Crystal record: BaAl4Se7 (C2/c)

This crystal was built from BaAl4O7 (C2/c; itself a constructed crystal) by replacing O by Se.

Method
VASP relaxed the cell in r2SCAN, with PBE PAW potentials (Al, Se, Ba_sv_GW), a 520 eV cutoff, Gaussian smearing of 0.02 eV. That geometry also served for the hybrid HSE06 (VASP). A copy was also relaxed with PBEsol (VASP) and the machine-learned potential MACE-MPA-0.

Computing times, on virtual CPUs of a shared Intel Xeon server
Method | k-points | One run
r2SCAN (VASP) | 2×2×3 | not given
r2SCAN (GPAW) | 2×2×3 | 41 min on 8 CPUs
PBEsol (VASP) | 2×2×3 | not given
r2SCAN+rVV10 (VASP) | 2×2×3 | not given
HLE17 (VASP) | 2×2×3 | not given
HSE12s (VASP) | 1×1×2 | not given
HSE06 (VASP) | 1×1×2 | not given
MACE-MPA-0 | n/a | under 1 s on 1 CPU
One run is the wall time to compute the 24-atom cell from scratch, at fixed geometry with those k-points, plus any analysis of its bands, orbitals and charges, which differs between methods.

Properties
Band gap (eV): r2SCAN gives 2.32, HSE06 gives 2.74, PBEsol gives 1.65
Formation energy (eV/atom): r2SCAN gives −1.254, PBEsol gives −1.021, MACE-MPA-0 gives −1.068
Volume per atom (Å³): r2SCAN gives 29.12, PBEsol gives 28.41, MACE-MPA-0 gives 29.56
Bulk modulus (GPa): MACE-MPA-0 gives 32
Harmonic-mean electron mass (m_e): r2SCAN gives 0.288, PBEsol gives 0.249

In r2SCAN the gap is direct; the valence edge is mainly Se p; the conduction edge is mainly Se s and Al s.

Stability
At 0 K, MACE-MPA-0 finds no imaginary vibration in a supercell of 48 atoms.

Structure
data_BaAl4Se7
_symmetry_space_group_name_H-M 'C2/c'
_symmetry_Int_Tables_number 15
_cell_length_a 17.502
_cell_length_b 11.528
_cell_length_c 7.21
_cell_angle_alpha 90
_cell_angle_beta 106.11
_cell_angle_gamma 90
loop_
_atom_site_label
_atom_site_fract_x
_atom_site_fract_y
_atom_site_fract_z
Se1 0 0.4663 0.25
Se2 0.1185 0.0492 0.0276
Se3 0.3634 0.2321 0.3794
Se4 0.1793 0.4071 0.1308
Al1 0.3782 0.0618 0.215
Al2 0.3227 0.4112 0.225
Ba1 0 0.1775 0.25

Ba has 7 Se at 3.22 to 3.58 Å; Al has 4 Se at 2.34 to 2.46 Å.